Relaxed point defects in CaHo2Te2Se2 (P2/m)

Each is one defect in a periodic cell, named by the atoms that it adds and removes. Nearby atoms may have rearranged, and its site needn't be the most stable one. Unless it was free, the lattice is the bulk crystal's, which may come from another functional.

Ho in place of one Te atom (Ca8Ho17Se16Te15, charge +5), loosely relaxed in r2SCAN+rVV10:
56
Lattice="-4.5744 8.3074 -6.9174 -4.5744 -8.3074 -6.9174 -14.5019 0 0.1607" pbc="T T T"
Te -11.717 -0.089 -12.211
Te -18.991 -0.025 -12.125
Se -15.388 2.044 -11.96
Se -8.11 -2.063 -11.821
Se -8.133 1.972 -11.799
Ho -10.698 2.188 -10.665
Ho -10.547 -2.156 -10.415
Ho -14.157 -0.046 -10.431
Ho -6.853 -4.188 -10.282
Ho -17.717 -2.132 -10.283
Ho -21.148 -0.081 -10.333
Ho -17.656 2.038 -10.306
Ho -21.329 4.141 -10.205
Se -12.84 2.005 -8.87
Se -12.87 -2.1 -8.835
Se -20.11 -2.071 -8.615
Se -5.845 1.99 -8.614
Te -9.393 4.044 -8.619
Te -16.441 -4.227 -8.498
Te -9.305 -4.065 -8.517
Te -16.417 -0.039 -8.507
Te -16.412 4.101 -8.509
Ca -11.961 -4.206 -6.894
Ca -12.06 4.143 -6.907
Ca -18.975 -4.171 -6.756
Ca -12.188 -0.071 -6.836
Ho -8.182 2.1 -6.844
Ca -18.989 8.267 -6.756
Ca -18.872 -0.066 -6.734
Ca -18.847 4.142 -6.738
Te -7.218 -4.057 -5.409
Te -7.155 -0.134 -5.33
Te -7.103 4.191 -5.275
Se -10.625 2.012 -5.236
Te -14.495 -4.233 -5.123
Se -10.851 -2.081 -5.063
Te -14.554 -0.043 -5.105
Te -14.504 4.103 -5.122
Se -3.523 -2.129 -4.95
Se -10.808 6.153 -5.045
Se -3.531 2.041 -4.945
Ho -9.597 -4.153 -3.524
Ho -5.934 -2.094 -3.444
Ho -9.627 -0.07 -3.424
Ho -9.623 4.133 -3.409
Ho -13.2 -2.12 -3.345
Ho -2.296 -0.048 -3.349
Ho -13.269 2.025 -3.322
Ho -5.86 2.035 -3.333
Se -8.342 -2.107 -1.93
Se -8.341 2.033 -1.939
Se -15.544 -2.16 -1.659
Se -15.538 2.047 -1.662
Te -4.7 -0.081 -1.581
Te -11.882 -0.021 -1.582
Ca -7.318 -0.044 -0.005

Ho in place of one Te atom (Ca8Ho17Se16Te15, charge +2, atomic moments summing to 0.5 μB), loosely relaxed in r2SCAN+rVV10:
56
Lattice="-4.5744 8.3074 -6.9174 -4.5744 -8.3074 -6.9174 -14.5019 0 0.1607" pbc="T T T"
Ca -23.631 0.004 -13.669
Te -11.743 0.032 -12.172
Te -19.093 -0.005 -12.009
Se -8.108 -2.061 -11.887
Se -15.399 -2.049 -11.892
Se -15.384 2.11 -11.898
Se -8.114 2.076 -11.9
Ho -14.122 0.022 -10.351
Ho -17.716 -2.053 -10.269
Ho -10.505 -1.998 -10.343
Ho -6.928 0.04 -10.345
Ho -10.468 2.016 -10.307
Ho -17.76 2.089 -10.262
Ho -14.158 4.149 -10.294
Ho -6.87 4.166 -10.337
Se -12.88 -2.039 -8.766
Se -12.857 2.099 -8.776
Te -9.294 -4.223 -8.552
Se -5.821 -2.053 -8.638
Se -20.148 2.077 -8.616
Te -16.466 -4.13 -8.479
Te -16.458 0.011 -8.474
Te -9.25 4.087 -8.513
Te -16.471 4.191 -8.483
Ho -8.28 -1.985 -6.984
Ca -11.965 -4.16 -6.869
Ca -11.856 0.057 -6.916
Ca -11.869 4.187 -6.856
Ca -18.961 0.048 -6.754
Ca -19.06 4.182 -6.754
Ca -18.965 -4.174 -6.749
Te -7.173 0.131 -5.302
Te -7.135 -4.186 -5.235
Te -14.42 0.011 -5.17
Te -7.151 4.216 -5.224
Te -14.465 -4.132 -5.14
Se -10.62 -2.042 -5.146
Te -14.455 4.194 -5.138
Se -3.536 -2.061 -5.002
Se -10.79 2.095 -4.992
Se -3.536 2.103 -5.006
Ho -13.211 -2.053 -3.352
Ho -5.876 -2.061 -3.373
Ho -2.278 0.02 -3.446
Ho -9.591 0.057 -3.366
Ho -13.171 2.093 -3.357
Ho -5.932 2.096 -3.441
Ho -9.543 4.183 -3.435
Ho -16.765 4.143 -3.334
Se -8.315 -2.054 -1.884
Se -8.314 2.089 -1.859
Se -15.532 -2.059 -1.73
Se -15.548 2.1 -1.719
Te -11.893 -0.002 -1.559
Te -4.678 0.029 -1.612
Ca -7.32 0.017 0.067

Ho in place of one Te atom (Ca8Ho17Se16Te15, charge +4, atomic moments summing to 0.4 μB), loosely relaxed in r2SCAN+rVV10:
56
Lattice="-4.5744 8.3074 -6.9174 -4.5744 -8.3074 -6.9174 -14.5019 0 0.1607" pbc="T T T"
Te -11.745 -0.078 -12.205
Te -19.047 -0.012 -12.07
Se -15.383 -2.136 -11.931
Se -8.116 -2.078 -11.875
Se -15.394 2.035 -11.926
Se -8.114 2.019 -11.874
Ho -10.596 2.065 -10.506
Ho -10.504 -2.088 -10.366
Ho -14.146 -0.04 -10.389
Ho -6.861 -4.185 -10.329
Ho -17.748 -2.122 -10.28
Ho -21.29 -0.065 -10.28
Ho -17.689 2.043 -10.291
Se -12.867 -2.109 -8.813
Se -12.862 2.017 -8.815
Se -20.142 -2.079 -8.629
Se -5.832 2.015 -8.642
Te -9.348 4.132 -8.595
Te -16.461 -4.219 -8.501
Te -9.276 -4.09 -8.526
Te -16.449 -0.037 -8.501
Te -16.443 4.108 -8.493
Ca -11.91 -4.206 -6.879
Ca -12.018 -0.078 -6.875
Ho -8.232 2.037 -6.923
Ca -12.017 4.151 -6.887
Ca -19.028 -4.19 -6.774
Ca -18.924 -0.07 -6.759
Ca -18.919 4.151 -6.76
Ca -19.034 8.278 -6.769
Te -7.186 -4.172 -5.312
Te -7.173 -0.143 -5.328
Te -7.124 4.176 -5.263
Te -14.483 -0.035 -5.156
Se -10.624 2.023 -5.197
Te -14.473 -4.224 -5.146
Te -14.491 4.115 -5.147
Se -10.815 -2.099 -5.029
Se -3.532 -2.128 -4.995
Se -3.537 2.043 -4.99
Ho -9.578 -4.184 -3.476
Ho -5.938 -2.107 -3.462
Ho -13.189 -2.121 -3.363
Ho -9.613 -0.074 -3.395
Ho -2.289 -0.043 -3.421
Ho -13.245 2.039 -3.355
Ho -5.865 2.042 -3.358
Ho -9.606 4.143 -3.39
Ho -16.758 -4.161 -3.333
Se -8.331 -2.108 -1.905
Se -8.33 2.034 -1.918
Se -15.553 -2.137 -1.706
Se -15.545 2.04 -1.719
Te -4.696 -0.072 -1.613
Te -11.9 -0.016 -1.586
Ca -7.324 -0.04 0.029

Ho in place of one Ca atom (Ca15Ho33Se32Te32, charge +1), relaxed in r2SCAN+rVV10:
112
Lattice="9.1488 0 13.8348 0 16.6148 0 -14.5019 8.3074 0.1607" pbc="T T T"
Ho 0.003 0.002 0.003
Ca 0.001 8.308 0.001
Ca 0.001 12.429 0.002
Ca -7.251 4.154 0.081
Ca -7.241 8.308 0.086
Ca -7.251 12.461 0.081
Ca -14.5 12.496 0.161
Te -2.549 16.615 1.615
Te -2.594 4.154 1.689
Te -2.597 8.309 1.694
Te -2.594 12.462 1.69
Se 1.038 2.023 1.819
Te -9.845 8.308 1.776
Te -9.854 12.455 1.767
Se 1.039 14.593 1.82
Te -9.854 16.616 1.772
Te -9.853 20.777 1.768
Se 1.053 6.228 1.891
Se 1.053 10.387 1.891
Se -6.194 6.231 1.974
Se -6.194 10.385 1.974
Se -6.191 14.543 1.966
Se -6.191 18.687 1.966
Ho -1.338 2.082 3.494
Ho -4.964 4.157 3.537
Ho -1.337 6.234 3.5
Ho -4.961 8.308 3.545
Ho 2.288 8.308 3.462
Ho -1.337 10.381 3.501
Ho -4.964 12.458 3.537
Ho -1.337 14.534 3.493
Ho -4.973 16.615 3.526
Ho -8.577 6.231 3.583
Ho -12.191 8.308 3.634
Ho -8.578 10.385 3.583
Ho -12.203 12.47 3.608
Ho -8.59 14.536 3.572
Ho -8.589 18.694 3.572
Ho -12.203 20.76 3.608
Se -3.723 6.226 5.111
Se -3.723 10.388 5.111
Se -3.716 14.55 5.083
Se -3.716 18.68 5.083
Se -10.986 10.387 5.175
Se -10.978 14.534 5.181
Se -10.978 18.696 5.181
Se -10.985 22.843 5.175
Te -0.064 4.138 5.29
Te -0.078 8.306 5.313
Te -0.065 12.477 5.292
Te -0.074 16.615 5.291
Te -7.323 8.308 5.398
Te -7.323 12.466 5.389
Te -7.315 16.615 5.373
Te -7.322 20.763 5.389
Ca 4.576 0 6.919
Ca 4.575 4.157 6.919
Ca 4.576 8.307 6.919
Ca 4.576 12.459 6.919
Ca -2.676 4.154 6.999
Ca -2.68 8.308 7.001
Ca -2.676 12.462 6.999
Ca -2.673 16.615 6.996
Te 1.97 4.16 8.608
Te 1.964 8.308 8.623
Te 1.972 12.457 8.608
Te 1.971 16.616 8.599
Te -5.279 8.31 8.707
Te -5.288 12.446 8.706
Te -5.275 16.616 8.685
Te -5.289 20.785 8.707
Se 5.634 2.08 8.823
Se 5.627 6.227 8.818
Se 5.627 10.389 8.817
Se 5.634 14.536 8.823
Se -1.636 6.243 8.913
Se -1.637 10.373 8.913
Se -1.63 14.535 8.885
Se -1.63 18.697 8.885
Ho 6.852 4.162 10.39
Ho 3.237 6.229 10.425
Ho 6.862 8.308 10.376
Ho 3.237 10.387 10.424
Ho 6.852 12.454 10.392
Ho 3.226 14.538 10.415
Ho 6.839 16.615 10.366
Ho 3.226 18.692 10.414
Ho -0.379 8.308 10.469
Ho -4.015 10.39 10.504
Ho -0.388 12.465 10.459
Ho -4.015 14.542 10.496
Ho -0.391 16.615 10.451
Ho -4.015 18.689 10.497
Ho -0.388 20.766 10.459
Ho -4.015 22.841 10.503
Se 0.838 6.235 12.031
Se 0.838 10.38 12.031
Se 0.841 14.537 12.023
Se 0.841 18.692 12.023
Se -6.405 14.536 12.107
Se -6.405 18.695 12.107
Te 4.501 4.147 12.23
Te 4.502 8.307 12.225
Se -6.39 10.33 12.179
Te 4.501 12.467 12.23
Te 4.492 16.614 12.222
Se -6.389 22.9 12.178
Te -2.757 12.461 12.308
Te -2.755 16.615 12.303
Te -2.757 20.769 12.308
Te -2.803 8.307 12.381
Ca 1.888 16.615 13.91

One interstitial Ca atom (Ca17Ho32Se32Te32, charge +2), relaxed in r2SCAN+rVV10:
113
Lattice="9.1488 0 13.8348 0 16.6148 0 -14.5019 8.3074 0.1607" pbc="T T T"
Ca -0.021 4.161 0.002
Ca -0.02 8.299 0.002
Ca -0.015 12.462 0.007
Ca -0.016 16.614 0.007
Te -2.617 4.166 1.7
Te -9.863 8.325 1.745
Te -2.617 8.298 1.699
Te -9.874 12.511 1.722
Te -2.614 12.458 1.691
Te -9.873 16.567 1.722
Te -2.614 16.62 1.691
Te -9.863 20.752 1.745
Se 1.038 2.084 1.879
Se 1.014 6.23 1.894
Se 1.039 10.378 1.879
Se 1.043 14.538 1.88
Se -6.205 6.231 1.997
Se -6.204 10.39 1.971
Se -6.193 14.538 1.977
Se -6.204 18.687 1.972
Ho 2.264 0.005 3.438
Ho 2.264 12.456 3.437
Ho -1.339 6.231 3.518
Ho -4.95 8.342 3.502
Ho -1.338 10.392 3.5
Ho -8.641 10.461 3.503
Ho -1.342 14.538 3.498
Ho -8.64 18.616 3.503
Ho -1.339 18.685 3.501
Ho -4.951 20.733 3.503
Ho -8.645 22.845 3.506
Ho -12.224 12.47 3.599
Ho -4.962 12.47 3.553
Ho -8.584 14.538 3.585
Ho -12.224 16.605 3.599
Ho -4.962 16.606 3.553
Se -3.729 10.372 5.118
Se -3.726 14.538 5.116
Se -3.73 18.703 5.118
Se -3.813 6.23 5.2
Se -10.993 10.4 5.154
Se -10.988 14.537 5.17
Se -10.993 18.675 5.154
Se -10.984 22.845 5.162
Te -0.064 4.153 5.309
Te -0.063 8.307 5.308
Te -7.41 8.396 5.321
Te -0.072 12.46 5.311
Te -0.072 16.616 5.311
Te -7.411 20.68 5.323
Te -7.338 12.451 5.385
Te -7.338 16.624 5.385
Ca 4.562 4.16 6.908
Ca 4.562 8.3 6.907
Ca 4.48 12.418 6.893
Ca 4.482 16.656 6.892
Ca -2.585 4.112 7.022
Ca -6.303 6.231 7.037
Ca -2.582 8.35 7.021
Ca -2.665 12.468 7.007
Ca -2.665 16.608 7.007
Te 1.97 4.153 8.604
Te 1.969 8.309 8.604
Te 1.96 12.461 8.606
Te 1.961 16.615 8.606
Te -5.267 12.452 8.691
Se 5.71 14.538 8.714
Te -5.267 16.625 8.691
Se 5.627 2.065 8.796
Se 5.623 6.231 8.799
Te -5.194 8.396 8.751
Se 5.626 10.396 8.797
Te -5.195 20.68 8.753
Se -1.621 6.231 8.913
Se -1.611 10.401 8.921
Se -1.617 14.538 8.905
Se -1.612 18.676 8.921
Ho 6.848 0.035 10.41
Ho 3.236 2.083 10.413
Ho 3.239 6.23 10.416
Ho 3.236 10.377 10.415
Ho 6.848 12.426 10.412
Ho 3.236 14.537 10.396
Ho -0.366 4.148 10.476
Ho -0.366 8.312 10.477
Ho -7.643 12.469 10.522
Ho -0.38 12.47 10.476
Ho -4.02 14.537 10.49
Ho -7.643 16.606 10.522
Ho -0.38 16.606 10.476
Ho -3.96 6.231 10.568
Ho -3.964 10.46 10.572
Ho -3.964 18.615 10.572
Se 0.854 6.23 12.034
Se 0.858 10.391 12.035
Se 0.883 14.538 12.021
Se 0.859 18.684 12.035
Se -6.401 10.389 12.103
Se -6.412 14.537 12.098
Se -6.401 18.685 12.104
Se -6.4 22.845 12.078
Te 4.511 4.149 12.224
Te 4.511 8.31 12.224
Te 4.515 12.47 12.216
Te 4.515 16.603 12.215
Te -2.742 8.324 12.33
Te -2.742 20.751 12.329
Te -2.731 12.508 12.353
Te -2.731 16.565 12.353
Ca 1.913 4.155 13.908
Ca 1.912 8.306 13.908
Ca 1.918 12.468 13.912
Ca 1.918 16.608 13.912

One interstitial Ho atom (Ca16Ho33Se32Te32, charge +3), relaxed in r2SCAN+rVV10:
113
Lattice="9.1488 0 13.8348 0 16.6148 0 -14.5019 8.3074 0.1607" pbc="T T T"
Ca -0.025 12.463 0.005
Ca -0.026 16.613 0.005
Ca -7.219 12.469 0.087
Ca -7.218 16.609 0.087
Te -2.623 4.18 1.716
Te -9.856 8.33 1.747
Te -2.622 8.286 1.714
Te -9.867 12.509 1.724
Te -2.618 12.457 1.693
Te -9.866 16.569 1.723
Te -2.62 16.622 1.693
Te -9.856 20.747 1.746
Se 1.031 2.087 1.874
Se 1 6.231 1.893
Se 1.032 10.376 1.873
Se 1.038 14.539 1.872
Se -6.205 6.232 2.021
Se -6.208 10.385 1.991
Se -6.19 14.539 1.99
Se -6.208 18.693 1.992
Ho 2.255 0.006 3.428
Ho 2.255 12.456 3.427
Ho -1.324 6.232 3.519
Ho -4.943 8.356 3.502
Ho -1.34 10.397 3.503
Ho -8.65 10.474 3.5
Ho -1.347 14.539 3.497
Ho -8.65 18.604 3.501
Ho -1.342 18.681 3.504
Ho -4.943 20.721 3.503
Ho -8.662 22.846 3.494
Ho -12.223 12.471 3.591
Ho -4.957 12.475 3.567
Ho -8.585 14.539 3.592
Ho -12.222 16.605 3.589
Ho -4.957 16.603 3.568
Se -10.995 10.399 5.147
Se -3.728 10.367 5.131
Se -3.723 14.539 5.126
Se -10.995 18.677 5.147
Se -3.73 18.71 5.132
Se -10.992 14.538 5.165
Se -10.987 22.845 5.157
Te -0.062 4.161 5.302
Se -3.888 6.231 5.275
Te -0.06 8.302 5.301
Te -0.068 12.463 5.306
Te -0.069 16.614 5.307
Te -7.409 8.384 5.352
Te -7.342 12.443 5.389
Te -7.343 16.634 5.39
Te -7.41 20.692 5.354
Ca 4.55 4.164 6.904
Ca 4.55 8.297 6.904
Ca 4.446 12.411 6.887
Ca 4.448 16.663 6.887
Ca -2.551 4.107 7.028
Ho -6.303 6.231 7.039
Ca -2.549 8.358 7.027
Ca -2.652 12.473 7.011
Ca -2.653 16.605 7.011
Te 1.967 4.156 8.609
Te 1.966 8.306 8.609
Te 1.958 12.467 8.614
Te 1.959 16.609 8.614
Te -5.194 8.385 8.723
Te -5.262 12.443 8.686
Te -5.262 16.634 8.687
Te -5.195 20.693 8.724
Se 5.627 2.06 8.783
Se 5.62 6.231 8.789
Se 5.626 10.402 8.785
Se -8.716 22.846 8.801
Se -1.617 6.232 8.919
Se -1.609 10.4 8.929
Se -1.612 14.539 8.911
Se -1.61 18.678 8.929
Ho 6.841 0.049 10.412
Ho 3.239 2.088 10.412
Ho 3.244 6.231 10.419
Ho 3.238 10.372 10.412
Ho 6.841 12.413 10.414
Ho 3.221 14.537 10.396
Ho -0.357 4.148 10.488
Ho -0.357 8.313 10.489
Ho -7.647 12.474 10.508
Ho -0.382 12.472 10.487
Ho -4.02 14.538 10.484
Ho -7.648 16.602 10.509
Ho -0.382 16.606 10.486
Ho -3.942 6.231 10.583
Ho -3.954 10.473 10.576
Ho -3.954 18.603 10.576
Se 0.86 6.23 12.043
Se 0.866 10.394 12.042
Se 0.898 14.539 12.023
Se 0.867 18.683 12.042
Se -6.396 10.384 12.084
Se -6.414 14.538 12.087
Se -6.396 18.691 12.085
Se -6.399 22.845 12.055
Te 4.517 4.147 12.223
Te 4.516 8.312 12.223
Te 4.52 12.483 12.201
Te 4.522 16.59 12.2
Te -2.748 8.33 12.33
Te -2.748 20.746 12.33
Te -2.738 12.508 12.353
Te -2.737 16.568 12.352
Ca 9.116 4.161 13.829
Ca 9.117 8.301 13.829
Ca 1.924 4.156 13.91
Ca 1.923 8.306 13.91

Ca in place of one Ho atom (Ca17Ho31Se32Te32, charge -1), relaxed in r2SCAN+rVV10:
112
Lattice="9.1488 0 13.8348 0 16.6148 0 -14.5019 8.3074 0.1607" pbc="T T T"
Ca 0.022 0.001 0.04
Ca -0.012 4.16 0.012
Ca 0.001 8.308 0.011
Ca -0.012 12.456 0.012
Ca -7.251 4.158 0.09
Ca -7.238 8.307 0.094
Ca -7.252 12.457 0.091
Ca -7.253 16.615 0.084
Te -2.611 4.163 1.697
Te -9.781 8.308 1.747
Te -2.599 8.309 1.689
Te -2.611 12.455 1.696
Te -2.605 16.616 1.687
Te -9.847 12.469 1.767
Te -9.849 16.616 1.768
Te -9.845 20.76 1.767
Se 1.008 2.14 1.861
Se 1.049 6.24 1.896
Se 1.049 10.377 1.895
Se 1.008 14.476 1.861
Se -6.184 6.225 1.975
Se -6.184 10.391 1.974
Se -6.202 14.542 1.967
Se -6.201 18.688 1.967
Ca 2.287 0.001 3.46
Ho 2.287 4.12 3.46
Ho -4.964 4.154 3.54
Ho -1.338 6.229 3.499
Ho -4.968 8.308 3.54
Ho 2.287 8.308 3.459
Ho -1.338 10.388 3.498
Ho -4.964 12.461 3.54
Ho 2.288 12.496 3.459
Ho -1.324 14.549 3.503
Ho -4.959 16.615 3.539
Ho -1.324 18.682 3.504
Ho -8.603 6.241 3.576
Ho -8.603 10.375 3.576
Ho -8.59 14.535 3.58
Ho -8.589 18.694 3.581
Se -3.726 6.234 5.113
Se -3.726 10.381 5.113
Se -3.743 14.532 5.105
Se -3.743 18.698 5.105
Se -10.936 10.447 5.218
Se -10.977 14.547 5.184
Se -10.976 18.683 5.184
Se -10.935 22.783 5.218
Te -0.082 4.162 5.312
Te -0.078 8.308 5.311
Te -0.081 12.453 5.312
Te -0.146 16.615 5.333
Te -7.322 8.307 5.391
Te -7.317 12.469 5.383
Te -7.328 16.614 5.39
Te -7.316 20.76 5.384
Ca -2.676 4.15 6.989
Ca -9.948 8.308 7.041
Ca -2.674 8.308 6.996
Ca -2.675 12.466 6.988
Ca -2.69 16.615 6.985
Ca -9.916 12.467 7.068
Ca -9.928 16.615 7.068
Ca -9.915 20.763 7.068
Te 1.975 4.157 8.612
Te 1.976 8.309 8.609
Te 1.975 12.461 8.612
Te 1.969 16.616 8.608
Te -5.271 8.309 8.694
Te -5.275 12.46 8.691
Te -5.282 16.616 8.693
Te -5.276 20.773 8.691
Se 5.627 2.074 8.812
Se 5.627 6.231 8.81
Se 5.627 10.385 8.81
Se 5.627 14.542 8.812
Se -1.626 6.231 8.892
Se -1.625 10.385 8.892
Se -1.629 14.536 8.894
Se -1.629 18.695 8.894
Ho 6.862 0.001 10.377
Ho 3.236 2.076 10.409
Ho 6.862 4.146 10.377
Ho 3.236 6.23 10.417
Ho 6.862 8.308 10.377
Ho 3.236 10.386 10.417
Ho 6.862 12.469 10.377
Ho 3.236 14.54 10.41
Ho -0.389 4.154 10.457
Ho -4.015 6.232 10.505
Ho -0.387 8.308 10.462
Ho -4.014 10.384 10.505
Ho -0.389 12.462 10.457
Ho -4.015 14.537 10.497
Ho -0.391 16.615 10.452
Ho -4.015 18.694 10.497
Se 0.851 6.227 12.02
Se 0.85 10.387 12.02
Se 0.847 14.538 12.022
Se 0.848 18.692 12.022
Se -6.405 10.381 12.102
Se -6.405 14.537 12.104
Se -6.406 18.692 12.104
Se -6.406 22.849 12.102
Te 4.497 4.151 12.223
Te 4.503 8.308 12.221
Te 4.497 12.464 12.223
Te 4.492 16.615 12.219
Te -2.747 8.307 12.306
Te -2.753 12.463 12.302
Te -2.754 16.615 12.305
Te -2.753 20.767 12.303
